Relaxed point defects in AgKV2O6 (C2/c)

Each is one defect in a periodic cell, named by the atoms that it adds and removes. Nearby atoms may have rearranged, and its site needn't be the most stable one. Unless it was free, the lattice is the bulk crystal's, which may come from another functional.

N in place of one O atom (Ag6K6NO35V12, charge +1), loosely relaxed in r2SCAN:
60
Lattice="0 10.0121 0 -6.7055 5.006 5.623 9.3148 0 5.622" pbc="T T T"
O 0.972 0.876 0.911
O 1.387 7.394 1.179
K -0.269 3.093 1.379
Ag -0.411 8.988 1.409
V 1.907 5.864 1.538
O -1.867 10.844 2.087
O -2.061 4.837 2.607
O 2.98 9.676 2.575
O 0.948 5.161 2.89
V -3.032 3.751 3.64
O 5.774 4.226 3.573
O 0.433 9.031 3.671
K 4.05 2.04 3.915
O 0.924 2.611 3.989
O -4.712 7.548 4.036
V 2.081 8.995 3.972
Ag 4.377 6.016 4.179
Ag -0.8 10.829 4.23
O -4.743 4.1 4.348
K -1.13 6.912 4.26
O 2.555 7.451 4.334
V 1.254 4.184 4.374
O 5.655 8.002 4.411
V -4.171 9.073 4.386
O -2.088 12.647 4.379
V 6.399 9.479 4.5
O 2.872 4.3 4.755
O -2.55 9.113 4.759
N -3.71 4.722 5.065
O 7.675 5.276 5.399
O 2.427 10.017 5.431
O 0.234 4.85 5.735
O -5.125 9.845 5.702
O 5.564 10.554 5.743
O -0.047 10.944 6.482
O 5.13 5.717 6.565
V -4.092 5.619 6.676
V 6.77 5.889 6.825
O -3.177 7 6.802
O 0.056 7.451 6.805
V 1.577 10.799 6.812
K 3.733 7.985 6.943
Ag -1.646 9.075 6.922
Ag 3.59 4.087 7.029
K -1.66 13.036 7.095
V 0.52 5.906 7.175
O 7.159 7.449 7.222
O 2.252 12.282 7.168
V 5.852 11.081 7.414
O -3.159 10.822 7.479
O 2.134 5.864 7.615
O 5.452 2.727 7.83
O 1.752 9.777 8.291
O -0.497 5.239 8.514
O 4.9 10.061 8.494
V 0.688 9.169 9.616
Ag 2.84 6.021 9.855
K 2.834 12.034 9.875
O 1.107 7.642 10.1
O 1.32 14.292 10.443

N in place of one O atom (Ag6K6NO35V12, atomic moments summing to 1 μB), loosely relaxed in r2SCAN:
60
Lattice="0 10.0121 0 -6.7055 5.006 5.623 9.3148 0 5.622" pbc="T T T"
O 1.077 0.86 0.746
O 1.385 7.367 1.261
Ag -0.34 9.077 1.414
K -0.331 3.051 1.461
V 1.904 5.836 1.606
O -1.878 10.915 1.934
O -2.31 4.898 2.681
O 2.992 9.87 2.675
O 0.947 5.112 2.962
O 0.416 9.177 3.636
O 5.896 4.035 3.692
V -3.326 4.195 4.036
O 5.98 7.617 4.017
O -4.572 7.655 3.968
V 2.045 9.158 4.016
O 0.695 2.594 4.1
K 4.253 1.93 4.163
Ag 4.349 5.938 4.201
K -1.056 6.967 4.235
Ag -1.062 11.042 4.225
O -2.845 12.635 4.327
V 1.229 4.128 4.439
O 2.564 7.625 4.384
V 6.511 9.136 4.409
V -4.111 9.189 4.373
O -2.484 9.236 4.737
O 2.859 4.143 4.827
N -2.995 5.126 5.493
O 7.748 5.124 5.511
O 2.32 10.172 5.499
O 5.534 9.857 5.746
O 0.278 4.867 5.78
O -5.083 9.841 5.751
O 5.149 5.896 6.415
O -0.273 10.791 6.518
O 5.283 2.428 6.785
V -3.963 5.869 6.782
V 6.766 5.885 6.837
O 0.151 7.398 6.911
V 1.361 10.859 6.86
Ag 3.668 4 7.024
K 3.609 8.042 7.001
Ag -1.694 8.976 7.033
K -1.77 13.053 7.002
O -3.381 7.399 7.155
O 7.311 7.416 7.175
V 5.817 10.913 7.184
O 1.831 12.408 7.211
V 0.586 5.843 7.254
O -3.182 10.829 7.631
O 2.223 5.754 7.68
O 1.707 9.858 8.331
O 4.87 10.22 8.545
O -0.431 5.184 8.577
O 4.298 4.307 9.236
V 0.81 9.093 9.686
Ag 2.996 5.976 9.846
K 2.964 11.999 9.86
O 1.431 7.576 10.036
O 1.416 14.126 10.447

N in place of one O atom (Ag6K6NO35V12, charge +3), loosely relaxed in r2SCAN:
60
Lattice="0 10.0121 0 -6.7055 5.006 5.623 9.3148 0 5.622" pbc="T T T"
O 0.844 0.489 0.819
O 1.801 7.825 1.211
K -0.106 3.062 1.275
Ag -0.703 8.951 1.488
V 2.047 6.114 1.637
O -1.786 10.889 2.07
O -2.098 4.733 2.723
O 3.04 9.893 2.69
O 1.038 5.449 2.911
V -3.309 3.571 3.365
O 5.749 4.304 3.604
O 0.505 9.196 3.721
O 0.785 2.814 3.923
K 4.205 2.124 4.118
V 2.129 9.163 4.122
K -1.041 7.008 4.228
Ag -0.827 11.034 4.248
O -4.971 7.767 4.345
O 5.857 7.845 4.251
O -2.732 12.352 4.306
V 1.226 4.34 4.379
Ag 4.373 6.058 4.352
O 2.626 7.61 4.372
V 6.461 9.375 4.436
V -4.207 9.223 4.514
O 2.826 4.346 4.839
O -2.629 9.02 4.985
N -3.353 4.641 5.239
O 7.682 5.155 5.518
O 2.515 10.137 5.569
O 0.199 4.959 5.727
O -3.263 5.798 5.689
O -5.048 10.163 5.832
O 5.597 10.27 5.793
O -0.014 10.975 6.439
O 5.125 5.694 6.645
O -0.119 7.513 6.836
V -4.512 14.635 6.782
V 6.767 5.778 6.92
V 1.578 10.88 6.921
Ag -1.56 9.23 6.96
K 3.797 8.045 7.051
K -1.469 13.034 7.079
Ag 3.448 4.195 7.173
V 0.445 5.998 7.195
O 7.196 7.337 7.312
O 2.161 12.388 7.299
O 5.507 2.695 7.419
V 5.923 10.999 7.36
O 2.064 6.046 7.596
O -3.082 10.823 7.612
O 1.728 9.832 8.372
O -0.522 5.24 8.519
O 4.976 10.111 8.557
O 4.444 4.176 9.434
V 0.653 9.159 9.661
Ag 2.839 6.058 9.809
K 2.744 12.043 9.967
O 0.999 7.592 10.055
O 1.389 14.309 10.372

N in place of one O atom (Ag6K6NO35V12, charge +2, atomic moments summing to 0.8 μB), loosely relaxed in r2SCAN:
60
Lattice="0 10.0121 0 -6.7055 5.006 5.623 9.3148 0 5.622" pbc="T T T"
O 0.939 0.821 0.969
O 1.408 7.428 1.132
K -0.232 3.107 1.347
Ag -0.426 8.943 1.417
V 1.915 5.895 1.52
O -1.867 10.803 2.114
O -2.037 4.831 2.632
O 3.023 9.699 2.564
O 0.956 5.202 2.877
V -3.026 3.702 3.535
O 5.751 4.282 3.548
O 0.471 9.071 3.661
K 4.131 2.054 3.927
O 0.872 2.637 3.948
V 2.111 9.015 3.983
O -4.744 7.507 4.094
Ag 4.352 6.027 4.171
K -1.028 6.942 4.23
Ag -0.807 10.848 4.216
O -4.738 4.122 4.344
V 1.249 4.197 4.348
O 2.569 7.467 4.331
O 5.745 7.929 4.397
V -4.177 9.041 4.405
O -2.132 12.655 4.388
V 6.435 9.432 4.492
O 2.871 4.282 4.72
O -2.555 9.077 4.77
N -3.755 4.721 5
O 7.647 5.287 5.412
O 2.462 10.024 5.436
O 0.239 4.857 5.719
O -5.119 9.855 5.696
O 5.579 10.473 5.755
O -0.034 10.914 6.427
O 5.11 5.688 6.632
V -4.129 5.632 6.728
V 6.75 5.892 6.834
O -3.327 7.066 6.815
O 0.001 7.432 6.828
V 1.581 10.792 6.808
Ag -1.652 9.091 6.912
Ag 3.542 4.083 6.984
K 3.727 7.977 6.953
K -1.561 12.993 7.121
V 0.507 5.894 7.175
O 7.12 7.454 7.234
O 2.226 12.286 7.173
V 5.856 11.019 7.411
O -3.153 10.849 7.451
O 2.121 5.879 7.614
O 5.449 2.69 7.808
O 1.735 9.779 8.296
O -0.489 5.194 8.516
O 4.908 10.018 8.5
V 0.655 9.189 9.616
Ag 2.764 6.087 9.866
K 2.797 12.007 9.867
O 1.021 7.652 10.111
O 1.366 14.307 10.435

N in place of one O atom (Ag16K16NO95V32, charge -1), relaxed in r2SCAN:
160
Lattice="7.9494 0 11.2446 10.6802 10.0121 -0.0007 -10.6802 10.0121 0.0007" pbc="T T T"
O 1.588 4.877 0.068
O -3.736 9.857 0.091
O 6.902 9.86 0.082
O 1.589 14.816 0.08
N 1.138 0.766 0.788
O -4.165 5.86 0.873
O 6.515 5.858 0.887
O 1.141 10.854 0.858
O 1.37 7.402 1.212
V -7.944 10.891 1.207
V 2.764 10.88 1.242
O -3.939 12.413 1.215
O 6.647 12.418 1.193
V -2.538 15.901 1.25
O 1.379 17.356 1.202
V -2.543 5.872 1.255
Ag 10.42 9.13 1.327
K -0.279 3.007 1.395
Ag 4.959 3.99 1.408
K -5.741 8.047 1.403
K 4.984 8.028 1.393
Ag -0.331 9.04 1.4
K -0.364 13.029 1.414
Ag 5.003 14.061 1.393
V 1.883 5.861 1.549
V 7.17 10.881 1.547
O 3.177 2.493 1.552
O -2.028 7.41 1.606
O 8.679 7.429 1.565
V -3.446 10.868 1.559
O 3.266 12.42 1.593
V 1.886 15.826 1.553
O 3.504 5.851 1.936
O -1.825 10.836 1.95
O 8.782 10.888 1.949
O 3.512 15.814 1.936
O -2.265 4.853 2.722
O -7.642 9.848 2.733
O 3.058 9.864 2.706
O -2.255 14.895 2.724
O 0.916 5.145 2.895
O -4.412 10.159 2.907
O 6.215 10.154 2.902
O 0.905 15.126 2.899
O 5.826 4.166 3.668
O 0.476 9.165 3.673
O 11.155 9.168 3.688
O 5.816 14.179 3.678
O -4.628 7.609 4.036
O 6.019 7.601 4.018
O 0.696 12.591 4.032
O 0.683 2.605 4.06
V 2.1 9.142 4.055
V 7.44 14.147 4.058
V -3.233 14.161 4.054
V 2.105 19.157 4.058
K 4.279 1.976 4.157
Ag 4.318 5.958 4.203
K -1.022 6.987 4.225
K 9.684 7.003 4.191
Ag -1.017 10.971 4.22
Ag 9.674 10.956 4.171
K 4.313 11.997 4.209
Ag 4.317 15.988 4.21
V 1.203 4.145 4.37
O 2.61 7.603 4.403
V 6.521 9.144 4.365
V -4.122 9.15 4.377
O -2.715 12.622 4.393
O 7.943 12.606 4.405
V 1.194 14.135 4.377
O 2.622 17.609 4.406
O 8.144 9.174 4.743
O 2.824 4.171 4.765
O -2.499 9.177 4.768
O 2.817 14.172 4.757
O 7.728 5.157 5.526
O 2.397 10.158 5.512
O 13.078 10.169 5.538
O 7.734 15.155 5.528
O 0.23 4.871 5.705
O -5.078 9.872 5.723
O 5.56 9.863 5.714
O 0.224 14.863 5.713
O 5.138 5.846 6.477
O 10.476 10.838 6.471
O -0.195 10.854 6.479
O 5.143 15.848 6.482
O 5.369 2.415 6.839
O 0.02 7.409 6.823
O 10.699 7.423 6.811
O 5.355 12.42 6.826
V 6.758 5.874 6.866
V 1.43 10.878 6.861
V 12.098 10.873 6.864
V 6.765 15.872 6.871
Ag 3.641 4.031 7.018
K 3.63 8.024 7.025
Ag 8.98 9.047 7.003
Ag -1.706 9.065 7.041
K -1.717 13.025 7.036
K 8.996 13.026 6.997
Ag 3.638 14.058 7.026
K 3.637 18.042 6.994
V 5.861 0.872 7.199
V 0.52 5.869 7.179
V 11.199 5.882 7.168
O 7.262 7.416 7.215
V 5.856 10.878 7.177
O 1.943 12.419 7.205
O 12.595 12.418 7.22
O 7.274 17.412 7.21
O 2.144 5.836 7.554
O -3.21 10.856 7.645
O 7.48 10.851 7.558
O 2.14 15.862 7.557
O 7.039 4.863 8.333
O 1.729 9.861 8.306
O 12.373 9.858 8.339
O 7.043 14.857 8.34
O 10.228 5.199 8.52
O 4.89 10.162 8.521
O 15.528 10.165 8.507
O 10.221 15.15 8.51
O -0.87 9.142 9.242
O 4.433 4.188 9.291
O 9.775 9.172 9.284
O 4.451 14.157 9.292
O 4.681 7.604 9.637
O 10.013 12.582 9.611
O -0.628 12.657 9.568
O 4.573 17.611 9.611
V 6.058 4.151 9.676
V 0.75 9.123 9.653
V 11.397 9.148 9.676
V 6.071 14.14 9.682
Ag 2.947 5.969 9.844
K 8.288 6.984 9.831
Ag 8.289 10.973 9.827
K 13.629 11.99 9.814
Ag 2.947 15.974 9.849
K 8.328 16.993 9.84
Ag -2.361 10.962 9.948
K 2.899 11.982 9.858
O 6.546 2.607 10.009
V 10.535 4.171 9.978
O 1.262 7.574 10.005
O 11.895 7.608 10.031
V 5.176 9.147 9.987
V 15.796 9.128 9.967
O 6.583 12.601 10.034
V 10.505 14.126 9.971
O 1.483 14.219 10.348
O 6.738 19.109 10.306
O 6.798 9.175 10.374
O 12.124 14.159 10.364
O 6.36 5.156 11.148
O 1.024 10.119 11.087
O 11.68 10.164 11.145
O 6.357 15.156 11.148
